Relaxed point defects in Sm3OSF5 (Pm)

Each is one defect in a periodic cell, named by the atoms that it adds and removes. Nearby atoms may have rearranged, and its site needn't be the most stable one. Unless it was free, the lattice is the bulk crystal's, which may come from another functional.

One interstitial H atom (F30HO6S6Sm18, charge +1), loosely relaxed in r2SCAN:
61
Lattice="-9.5216 0 0.0018 4.7281 0 -8.3215 0 -11.278 0" pbc="T T T"
Sm 4.716 -11.26 -8.31
Sm -4.767 -3.78 -8.316
F 2.428 -3.773 -8.311
F 0.274 -9.44 -7.336
F 0.309 -5.638 -7.294
F 0.281 -1.845 -7.319
Sm -1.141 -7.509 -7.16
Sm -1.12 -3.755 -7.156
F -5.381 -1.878 -7.058
Sm -1.202 -11.247 -7.008
F -5.402 -9.391 -7.04
F -5.387 -5.64 -7.04
O -3.443 -11.267 -6.463
O -3.433 -7.519 -6.48
O -3.422 -3.746 -6.485
F -1.621 -5.635 -5.655
F -1.635 -9.373 -5.635
F -1.632 -1.879 -5.642
Sm -3.995 -9.374 -5.169
Sm -3.972 -5.636 -5.185
Sm -3.992 -1.889 -5.173
F 0.11 -7.517 -5.055
F 0.122 -3.753 -5.057
F 0.117 -11.258 -5.026
F -5.522 -11.259 -4.785
F -5.471 -7.525 -4.69
F -5.472 -3.759 -4.716
F 1.981 -9.361 -3.745
Sm -0.31 -5.635 -3.676
F 2.015 -5.636 -3.693
Sm -0.336 -1.895 -3.67
F 1.989 -1.88 -3.739
Sm -0.357 -9.364 -3.648
S -2.519 -7.519 -3.27
S -2.5 -3.76 -3.279
S -2.53 -0.001 -3.27
F -5.022 -1.851 -2.956
F -5.023 -9.443 -2.91
F -4.991 -5.635 -2.939
Sm -6.57 -11.245 -2.782
Sm -6.448 -7.505 -2.592
Sm -6.431 -3.759 -2.613
F 0.569 -11.268 -2.461
F 0.591 -7.513 -2.438
F 0.607 -3.751 -2.441
F -0.935 -9.393 -1.315
F -0.919 -5.642 -1.326
F -0.888 -1.887 -1.318
Sm -3.413 -9.352 -1.094
Sm -3.434 -5.649 -1.087
Sm -3.328 -1.968 -1.101
O -4.844 -7.524 -0.957
O -4.829 -3.745 -0.963
O -4.953 -0.135 -0.972
H -5.596 -0.881 -0.837
S -7.343 -9.419 -0.567
S -7.324 -1.844 -0.571
S -7.334 -5.632 -0.549
Sm -9.51 -7.514 0.001
F -2.327 -7.543 -0.012
F -2.368 -0.003 -0.045

One interstitial H atom (F30HO6S6Sm18, charge -1), relaxed in r2SCAN:
61
Lattice="-9.5216 0 0.0018 4.7281 0 -8.3215 0 -11.278 0" pbc="T T T"
Sm -4.798 -11.263 -8.308
Sm -4.798 -7.532 -8.308
F 2.395 -7.505 -8.31
F 2.395 -0.014 -8.309
F 0.316 -9.398 -7.277
F 0.291 -5.635 -7.294
F 0.292 -1.883 -7.294
Sm -1.154 -11.266 -7.158
Sm -1.155 -7.53 -7.158
Sm -1.222 -3.759 -7.224
F -5.428 -9.398 -7.016
F -5.397 -5.626 -7.042
F -5.396 -1.892 -7.043
O -3.447 -3.759 -6.481
O -3.462 -11.26 -6.447
O -3.461 -7.536 -6.447
F -1.632 -9.398 -5.651
F -1.646 -5.64 -5.655
F -1.646 -1.878 -5.655
Sm -3.992 -9.398 -5.172
Sm -4.005 -5.634 -5.17
Sm -4.005 -1.884 -5.169
F 0.12 -7.515 -5.061
F 0.12 -0.002 -5.06
F 0.109 -3.758 -5.032
F -5.498 -7.505 -4.709
F -5.476 -3.759 -4.675
F -5.498 -0.014 -4.709
Sm -0.331 -9.398 -3.681
F 2.004 -9.398 -3.712
Sm -0.33 -5.639 -3.689
F 1.99 -5.639 -3.679
Sm -0.33 -1.878 -3.689
F 1.99 -1.878 -3.679
S -2.517 -7.519 -3.282
S -2.518 -3.759 -3.283
S -2.517 0.001 -3.282
F -4.992 -9.398 -2.945
F -5.004 -5.637 -2.921
F -5.004 -1.882 -2.92
Sm -6.456 -11.261 -2.589
Sm -6.456 -7.535 -2.589
F 0.558 -11.248 -2.476
F 0.557 -7.547 -2.477
Sm -6.499 -3.759 -2.491
F 0.584 -3.758 -2.434
F -0.942 -9.398 -1.317
F -0.921 -5.649 -1.346
F -0.92 -1.868 -1.346
Sm -3.434 -9.398 -1.079
Sm -3.429 -5.636 -1.075
Sm -3.429 -1.881 -1.075
O -4.831 -11.255 -0.956
O -4.831 -7.541 -0.956
O -4.863 -3.759 -0.945
S -7.36 -9.399 -0.546
S -7.362 -5.932 -0.548
H -7.332 -3.758 -0.52
S -7.36 -1.585 -0.547
Sm -9.417 -3.759 -0.033
F -2.305 -3.759 -0.044

One interstitial H atom (F60HO12S12Sm36, atomic moments summing to 0.6 μB), relaxed in r2SCAN:
121
Lattice="-9.5216 -7.5187 0.0018 4.7281 -7.5187 -8.3215 4.7934 -7.5187 8.3198" pbc="T T T"
Sm -1.148 -11.284 -7.15
F 4.122 -9.393 -7.051
O -3.442 -15.034 -6.489
F -1.631 -13.158 -5.658
F -1.63 -9.406 -5.656
Sm -3.983 -13.155 -5.189
Sm 5.541 -9.397 -5.191
F 0.111 -15.039 -5.053
F 0.117 -11.279 -5.045
F 0.112 -7.52 -5.048
F -5.488 -11.276 -4.716
F 4.039 -11.275 -4.724
F 4.041 -7.515 -4.722
Sm -0.332 -16.92 -3.677
Sm -0.331 -13.161 -3.676
F 1.996 -13.16 -3.685
Sm -0.331 -9.397 -3.673
F 1.997 -9.395 -3.685
Sm -0.331 -5.636 -3.677
F 1.999 -5.631 -3.694
S -2.52 -15.037 -3.289
S -2.516 -11.278 -3.287
S 6.998 -11.277 -3.289
S -2.52 -7.517 -3.288
F 4.515 -13.16 -2.948
F -5.003 -13.149 -2.948
F -5.005 -9.396 -2.942
F 4.515 -9.395 -2.95
Sm 3.07 -15.057 -2.616
Sm -6.454 -11.27 -2.607
Sm 3.071 -11.277 -2.619
Sm 3.069 -7.5 -2.615
F 0.576 -15.047 -2.451
F 0.591 -11.278 -2.432
F 0.576 -7.509 -2.447
F 0.582 -3.755 -2.445
F -0.935 -20.679 -1.333
F -0.938 -16.923 -1.329
F -0.931 -13.16 -1.329
F -0.932 -9.396 -1.329
F -0.936 -5.632 -1.33
Sm -3.451 -16.912 -1.091
Sm -3.445 -13.153 -1.09
Sm 6.073 -13.164 -1.092
Sm -3.448 -9.397 -1.088
Sm -3.448 -5.635 -1.089
O 4.664 -15.048 -0.961
O -4.865 -11.274 -0.957
O 4.642 -11.278 -0.958
O -4.865 -7.516 -0.957
O 4.662 -7.508 -0.962
S 2.166 -16.943 -0.551
S 2.167 -5.615 -0.551
S 2.168 -13.278 -0.548
H 2.165 -11.278 -0.548
S -7.354 -9.391 -0.549
S 2.167 -9.279 -0.548
F -2.339 -18.799 -0.018
Sm -0.013 -18.804 -0.002
Sm -0.016 -15.056 0.003
F -2.337 -15.038 -0.009
F 7.193 -15.039 -0.018
Sm 9.514 -15.035 -0.006
F -2.338 -11.276 -0.012
Sm -0.02 -11.277 0.005
F -2.337 -7.515 -0.013
Sm -0.018 -7.501 0.003
F -2.33 -3.757 -0.008
Sm -0.007 -3.752 -0.002
F 5.101 -16.927 1.034
F 5.098 -13.161 1.029
F -4.42 -13.149 1.035
F -4.424 -9.394 1.032
F 5.094 -9.395 1.027
F -4.428 -5.639 1.031
Sm 3.651 -15.054 1.172
Sm -5.874 -11.272 1.17
Sm 3.653 -11.278 1.173
Sm -5.875 -7.518 1.17
Sm 3.651 -7.501 1.171
F -0.615 -20.679 1.274
F -0.617 -16.927 1.279
F -0.61 -13.16 1.275
F -0.617 -9.396 1.278
F -0.616 -5.627 1.278
O 1.348 -18.799 1.832
O 1.348 -15.048 1.839
O 1.357 -11.278 1.819
O 1.349 -7.509 1.837
O 1.352 -3.756 1.831
F 3.163 -13.161 2.659
F -6.36 -9.397 2.662
F 3.164 -9.395 2.659
F 3.163 -5.632 2.663
Sm 0.81 -16.922 3.136
Sm 0.813 -13.163 3.131
Sm 0.813 -9.394 3.129
Sm 0.812 -5.633 3.134
F -4.611 -15.033 3.272
F -4.617 -11.277 3.271
F 4.909 -11.278 3.27
F -0.689 -15.038 3.608
F -0.683 -11.28 3.6
F -0.692 -7.519 3.599
F -2.73 -16.911 4.635
Sm -5.058 -13.155 4.646
F -2.729 -13.159 4.633
F -2.729 -9.409 4.627
Sm 4.464 -9.397 4.642
S 2.274 -11.277 5.026
S 2.274 -7.518 5.03
F -0.21 -13.159 5.374
F -0.209 -9.406 5.37
Sm -1.662 -15.035 5.713
Sm -1.66 -11.285 5.71
F -4.147 -15.034 5.876
F -4.148 -11.28 5.877
F 3.862 -9.396 6.987
Sm 1.35 -9.405 7.23
O -0.071 -11.28 7.363
S -2.562 -13.161 7.77

One interstitial H atom (F30HO6S6Sm18, charge +1), loosely relaxed in HSE06:
61
Lattice="-9.5216 0 0.0018 4.7281 0 -8.3215 0 -11.278 0" pbc="T T T"
Sm 4.724 -11.263 -8.313
Sm -4.759 -3.773 -8.319
F 0.247 -9.44 -7.363
F 0.285 -5.636 -7.317
F 0.257 -1.848 -7.343
Sm -1.157 -7.508 -7.162
Sm -1.135 -3.754 -7.156
F -5.369 -9.39 -7.053
F -5.353 -5.639 -7.051
F -5.354 -1.877 -7.065
Sm -1.219 -11.246 -6.999
O -3.443 -11.268 -6.467
O -3.434 -7.521 -6.485
O -3.424 -3.746 -6.49
F -1.641 -9.375 -5.633
F -1.627 -5.635 -5.647
F -1.639 -1.877 -5.637
Sm -3.983 -9.374 -5.183
Sm -3.957 -5.637 -5.198
Sm -3.981 -1.891 -5.185
F 0.089 -11.262 -5.019
F 0.081 -7.519 -5.042
F 0.091 -3.75 -5.043
F -5.509 -11.259 -4.766
F -5.45 -7.531 -4.672
F -5.451 -3.758 -4.696
F 1.975 -9.367 -3.721
Sm -0.307 -5.635 -3.667
F 2.008 -5.636 -3.662
Sm -0.341 -1.893 -3.661
F 1.978 -1.877 -3.715
Sm -0.357 -9.368 -3.645
S -2.525 -7.522 -3.267
S -2.508 -3.756 -3.274
S -2.536 0 -3.272
F -5.026 -1.852 -2.954
F -5.024 -9.446 -2.901
F -4.992 -5.635 -2.932
Sm -6.569 -11.244 -2.782
Sm -6.439 -7.509 -2.588
Sm -6.422 -3.757 -2.606
F 0.576 -11.268 -2.462
F 0.593 -7.519 -2.438
F 0.609 -3.748 -2.44
F -0.926 -9.393 -1.324
F -0.909 -5.641 -1.331
F -0.889 -1.886 -1.326
Sm -3.417 -9.338 -1.098
Sm -3.45 -5.646 -1.091
Sm -3.333 -1.974 -1.106
O -4.847 -7.523 -0.957
O -4.831 -3.742 -0.962
O -4.954 -0.136 -0.974
H -5.585 -0.892 -0.833
S -7.341 -9.42 -0.558
S -7.331 -1.846 -0.562
S -7.324 -5.631 -0.542
F -2.355 0.001 -0.07
Sm -9.499 -7.515 -0.002
F -2.314 -7.542 -0.036
F -2.29 -3.768 -0.014

One interstitial H atom (F30HO6S6Sm18, atomic moments summing to 0.6 μB), relaxed in HSE06:
61
Lattice="-9.5216 0 0.0018 4.7281 0 -8.3215 0 -11.278 0" pbc="T T T"
Sm 4.716 -11.267 -8.312
Sm 4.716 -7.529 -8.313
Sm 4.715 -3.76 -8.314
F 0.282 -9.396 -7.307
F 0.274 -5.639 -7.312
F 0.274 -1.881 -7.311
Sm -1.155 -11.266 -7.151
Sm -1.156 -7.53 -7.151
Sm -1.159 -3.759 -7.155
F -5.383 -9.396 -7.034
F -5.378 -5.637 -7.04
F -5.377 -1.883 -7.041
O -3.445 -11.273 -6.48
O -3.445 -7.524 -6.48
O -3.437 -3.758 -6.504
F -1.633 -5.638 -5.651
F -1.634 -1.882 -5.651
F -1.633 -9.397 -5.649
Sm -3.967 -9.398 -5.187
Sm -3.966 -5.643 -5.193
Sm -3.966 -1.876 -5.192
F 0.089 -7.52 -5.036
F 0.093 -3.758 -5.027
F 0.089 -0.001 -5.036
F -5.461 -7.518 -4.691
F -5.454 -3.757 -4.697
F -5.461 -0.003 -4.69
Sm -0.332 -9.398 -3.662
F 1.993 -9.396 -3.668
Sm -0.333 -5.641 -3.661
F 1.989 -5.638 -3.659
Sm -0.333 -1.878 -3.661
F 1.99 -1.882 -3.658
S -2.518 -7.516 -3.281
S -2.518 -3.76 -3.281
S -2.518 -0.002 -3.28
F -5.001 -9.398 -2.936
F -5.005 -5.637 -2.936
F -5.005 -1.883 -2.935
Sm -6.444 -11.267 -2.601
Sm -6.445 -7.529 -2.601
Sm -6.444 -3.759 -2.603
F 0.577 -11.272 -2.444
F 0.576 -7.526 -2.443
F 0.591 -3.758 -2.422
F -0.931 -9.397 -1.322
F -0.926 -5.639 -1.326
F -0.925 -1.881 -1.326
Sm -3.461 -9.398 -1.089
Sm -3.466 -5.643 -1.089
Sm -3.465 -1.875 -1.089
O -4.867 -11.273 -0.956
O -4.867 -7.524 -0.956
O -4.892 -3.758 -0.952
S -7.354 -9.399 -0.54
S -7.354 -5.76 -0.539
H -7.355 -3.743 -0.539
S -7.353 -1.754 -0.539
F -2.33 -7.517 -0.023
F -2.338 -3.757 -0.029
F -2.329 -0.004 -0.023

One interstitial H atom (F30HO6S6Sm18, charge -1), loosely relaxed in HSE06:
61
Lattice="-9.5216 0 0.0018 4.7281 0 -8.3215 0 -11.278 0" pbc="T T T"
Sm -4.788 -11.262 -8.307
Sm -4.788 -7.534 -8.308
F 0.294 -9.396 -7.3
F 0.269 -5.638 -7.319
F 0.269 -1.882 -7.318
Sm -1.167 -11.263 -7.163
Sm -1.167 -7.533 -7.163
Sm -1.232 -3.759 -7.238
F -5.363 -5.628 -7.052
F -5.363 -1.892 -7.053
F -5.399 -9.396 -7.02
O -3.443 -3.758 -6.496
O -3.463 -11.257 -6.449
O -3.462 -7.541 -6.449
F -1.649 -5.639 -5.652
F -1.649 -1.88 -5.652
F -1.636 -9.397 -5.645
Sm -3.976 -9.398 -5.178
Sm -3.988 -5.636 -5.183
Sm -3.988 -1.883 -5.182
F 0.092 -7.518 -5.049
F 0.087 -3.757 -5.013
F 0.091 -0.002 -5.049
F -5.48 -7.505 -4.687
F -5.449 -3.757 -4.666
F -5.48 -0.016 -4.687
Sm -0.333 -9.398 -3.669
F 1.996 -9.396 -3.68
Sm -0.333 -5.64 -3.679
F 1.978 -5.642 -3.651
Sm -0.333 -1.878 -3.68
F 1.979 -1.877 -3.651
S -2.521 -7.517 -3.282
S -2.522 -3.76 -3.284
S -2.521 -0.001 -3.282
F -4.995 -9.397 -2.939
F -5.006 -5.638 -2.916
F -5.005 -1.882 -2.914
Sm -6.448 -11.261 -2.577
Sm -6.449 -7.534 -2.577
F 0.556 -11.246 -2.476
F 0.555 -7.552 -2.476
Sm -6.493 -3.758 -2.493
F 0.59 -3.757 -2.425
F -0.915 -5.65 -1.352
F -0.914 -1.868 -1.353
F -0.938 -9.397 -1.319
Sm -3.451 -9.398 -1.086
Sm -3.448 -5.639 -1.083
Sm -3.447 -1.88 -1.082
O -4.834 -11.254 -0.956
O -4.834 -7.545 -0.956
O -4.875 -3.758 -0.949
S -7.355 -9.398 -0.536
S -7.355 -5.939 -0.541
H -7.336 -3.753 -0.532
S -7.354 -1.574 -0.54
F -2.303 -3.757 -0.072
F -2.321 -7.504 -0.014
Sm -9.411 -3.758 -0.035
F -2.32 -0.015 -0.013

One F vacancy (F29O6S6Sm18, charge -1), loosely relaxed in r2SCAN:
59
Lattice="-9.5216 0 0.0018 4.7281 0 -8.3215 0 -11.278 0" pbc="T T T"
F 2.39 -3.763 -8.318
F 0.359 -9.403 -7.281
F 0.311 -5.63 -7.275
F 0.311 -1.894 -7.275
Sm -1.179 -11.214 -7.089
F -5.374 -9.401 -7.061
Sm -1.176 -7.588 -7.087
Sm -1.149 -3.764 -7.147
F -5.417 -5.638 -7.043
F -5.415 -1.887 -7.044
O -3.461 -7.492 -6.495
O -3.456 -3.759 -6.489
O -3.464 -0.037 -6.495
F -1.637 -5.633 -5.652
F -1.637 -1.893 -5.652
Sm -3.88 -9.402 -5.201
Sm -3.99 -5.644 -5.179
Sm -3.99 -1.88 -5.173
F 0.138 -7.495 -5.074
F 0.134 -0.029 -5.071
F 0.116 -3.763 -5.048
F -5.482 -7.483 -4.699
F -5.497 -3.763 -4.702
F -5.484 -0.043 -4.698
Sm -0.384 -9.396 -3.773
F 2.003 -9.401 -3.703
Sm -0.338 -5.648 -3.674
F 1.999 -5.635 -3.696
Sm -0.338 -1.881 -3.671
F 1.998 -1.892 -3.693
S -2.521 -7.502 -3.302
S -2.521 -3.76 -3.276
S -2.519 -0.024 -3.303
F -4.995 -9.402 -2.949
F -5.012 -5.635 -2.925
F -5.015 -1.892 -2.922
Sm -6.459 -11.267 -2.606
Sm -6.457 -7.535 -2.606
Sm -6.463 -3.766 -2.593
F 0.581 -7.511 -2.454
F 0.579 -0.012 -2.456
F 0.575 -3.764 -2.442
F -0.952 -9.399 -1.346
F -0.942 -5.642 -1.326
F -0.939 -1.884 -1.324
Sm -3.453 -9.401 -1.093
Sm -3.466 -5.656 -1.071
Sm -3.462 -1.871 -1.071
O -4.867 -11.27 -0.958
O -4.866 -7.534 -0.958
O -4.874 -3.761 -0.945
S -7.362 -5.635 -0.553
S -7.364 -1.889 -0.55
S -7.364 -9.403 -0.549
Sm -0.009 -11.272 -0.017
F -2.331 -7.518 -0.006
Sm -0.008 -7.525 -0.015
Sm -0.016 -3.766 -0.004
F -2.33 -0.006 -0.006

One F vacancy (F29O6S6Sm18, atomic moments summing to 0.4 μB), loosely relaxed in r2SCAN:
59
Lattice="-9.5216 0 0.0018 4.7281 0 -8.3215 0 -11.278 0" pbc="T T T"
F 2.397 -3.763 -8.317
F 0.258 -9.402 -7.252
F 0.301 -5.639 -7.286
F 0.302 -1.887 -7.286
Sm -1.15 -3.763 -7.156
Sm -1.168 -7.523 -7.147
Sm -1.169 -0.003 -7.147
F -5.402 -9.402 -7.042
F -5.398 -5.649 -7.04
F -5.398 -1.875 -7.041
O -3.433 -11.275 -6.478
O -3.433 -7.528 -6.479
O -3.449 -3.762 -6.487
F -1.632 -5.633 -5.657
F -1.632 -1.893 -5.656
Sm -3.955 -9.402 -5.181
Sm -3.979 -5.636 -5.178
Sm -3.98 -1.888 -5.178
F 0.083 -11.257 -5.078
F 0.083 -7.546 -5.078
F 0.12 -3.762 -5.057
F -5.479 -7.506 -4.707
F -5.486 -3.762 -4.702
F -5.48 -0.019 -4.708
Sm -0.353 -9.401 -3.695
F 2 -9.401 -3.696
Sm -0.332 -5.638 -3.678
F 1.999 -5.645 -3.697
Sm -0.332 -1.886 -3.677
F 1.999 -1.879 -3.698
S -2.514 -11.273 -3.303
S -2.513 -7.53 -3.304
S -2.512 -3.762 -3.279
F -5.003 -9.402 -2.94
F -5.004 -5.643 -2.935
F -5.005 -1.882 -2.935
Sm -6.457 -11.273 -2.604
Sm -6.457 -7.529 -2.604
Sm -6.458 -3.763 -2.596
F 0.578 -7.519 -2.454
F 0.578 -0.005 -2.454
F 0.581 -3.762 -2.445
F -0.938 -9.402 -1.33
F -0.938 -5.649 -1.329
F -0.937 -1.876 -1.328
Sm -3.458 -9.401 -1.079
Sm -3.452 -5.643 -1.08
Sm -3.452 -1.885 -1.081
O -4.864 -7.526 -0.953
O -4.864 -3.763 -0.953
O -4.863 0.001 -0.953
S -7.363 -5.649 -0.55
S -7.363 -1.876 -0.551
S -7.356 -9.402 -0.547
Sm -0.005 -11.271 -0.002
F -2.335 -7.526 -0.003
Sm -0.007 -7.531 -0.002
Sm -0.007 -3.762 -0.005
F -2.335 0.001 -0.004

One F vacancy (F59O12S12Sm36, charge +1), loosely relaxed in r2SCAN:
119
Lattice="-9.5216 -7.5187 0.0018 4.7281 -7.5187 -8.3215 4.7934 -7.5187 8.3198" pbc="T T T"
Sm 4.689 -7.519 -8.287
Sm -1.131 -11.261 -7.15
F 4.101 -9.425 -6.988
O -3.593 -15.042 -6.353
F -1.614 -13.157 -5.668
F -1.639 -9.385 -5.649
Sm -3.905 -13.037 -5.207
Sm 5.624 -9.523 -5.204
F 0.106 -15.042 -5.05
F 0.112 -11.268 -5.041
F 0.098 -7.508 -5.032
F -5.487 -11.267 -4.708
F 4.048 -11.29 -4.709
Sm -0.32 -16.918 -3.661
Sm -0.32 -13.157 -3.667
F 1.997 -13.147 -3.682
Sm -0.355 -9.391 -3.666
F 1.985 -9.326 -3.686
F 1.981 -5.702 -3.682
Sm -0.365 -5.637 -3.66
S -2.54 -15.038 -3.296
S -2.533 -11.287 -3.285
S 6.996 -11.272 -3.277
S -2.542 -7.521 -3.275
F -5.066 -13.29 -3.067
F 4.457 -9.265 -3.071
F 4.505 -13.156 -2.935
F -5.028 -9.404 -2.927
Sm 3.062 -15.036 -2.593
Sm -6.473 -11.296 -2.618
Sm 3.054 -11.263 -2.62
F 0.572 -18.8 -2.419
F 0.578 -15.034 -2.442
F 0.581 -11.258 -2.446
F 0.523 -7.517 -2.396
Sm 2.961 -7.519 -2.433
F 0.577 -3.776 -2.421
F -0.948 -20.676 -1.299
F -0.94 -16.912 -1.327
F -0.938 -13.157 -1.335
F -0.96 -9.41 -1.317
F -0.958 -5.639 -1.303
Sm -3.455 -16.905 -1.097
Sm -3.45 -13.177 -1.103
Sm 6.058 -13.15 -1.086
Sm -3.461 -9.408 -1.093
Sm -3.461 -5.639 -1.077
O -4.885 -11.325 -0.99
O 4.64 -11.236 -0.99
O 4.653 -15.032 -0.944
O -4.885 -7.526 -0.931
O 4.631 -7.521 -0.93
S 2.162 -13.141 -0.552
S 2.158 -16.912 -0.538
S -7.376 -9.402 -0.502
S 2.141 -9.394 -0.526
S 2.143 -5.65 -0.521
F -2.349 -18.781 -0.017
Sm -0.028 -18.783 0.001
F -2.342 -15.035 -0.016
Sm -0.015 -15.031 0
F 7.176 -15.031 0.022
F -2.358 -11.298 -0.024
Sm -0.03 -11.284 0.007
F -2.362 -7.53 0.001
Sm -0.056 -7.529 0.034
F -2.349 -3.76 0.015
Sm -0.036 -3.772 0.01
F 5.096 -16.903 1.049
F -4.423 -13.172 1.033
F 5.083 -13.137 1.029
F -4.432 -9.417 1.019
F 5.083 -9.403 1.031
F -4.433 -5.648 1.04
Sm 3.632 -15.027 1.176
Sm -5.853 -11.304 1.167
Sm 3.632 -11.274 1.176
Sm -5.874 -7.524 1.171
Sm 3.645 -7.528 1.216
F -0.634 -20.654 1.329
F -0.62 -16.908 1.281
F -0.623 -13.157 1.277
F -0.636 -9.412 1.294
F -0.623 -5.642 1.302
O 1.361 -18.761 1.838
O 1.336 -15.024 1.842
O 1.338 -11.276 1.842
O 1.372 -3.802 1.839
O 1.339 -7.534 1.853
F 3.148 -13.153 2.669
F -6.337 -9.406 2.65
F 3.157 -9.406 2.681
F 3.167 -5.653 2.68
Sm 0.798 -16.874 3.144
Sm 0.792 -13.148 3.146
Sm 0.797 -9.415 3.154
Sm 0.81 -5.681 3.157
F -4.612 -15.047 3.299
F -4.624 -11.287 3.289
F 4.895 -11.284 3.29
F -0.707 -15.031 3.627
F -0.705 -11.282 3.626
F -0.704 -7.528 3.617
F -2.733 -9.404 4.645
F -2.743 -16.928 4.668
Sm -5.062 -13.166 4.673
F -2.742 -13.162 4.675
Sm 4.451 -9.406 4.67
S 2.261 -11.278 5.053
S 2.266 -7.52 5.056
F -0.231 -13.161 5.401
F -0.224 -9.401 5.395
Sm -1.681 -15.041 5.739
Sm -1.672 -11.278 5.735
F -4.16 -15.045 5.912
F 3.85 -9.403 7.027
Sm 1.335 -9.397 7.245
O -0.082 -11.277 7.382
S -2.589 -13.176 7.826
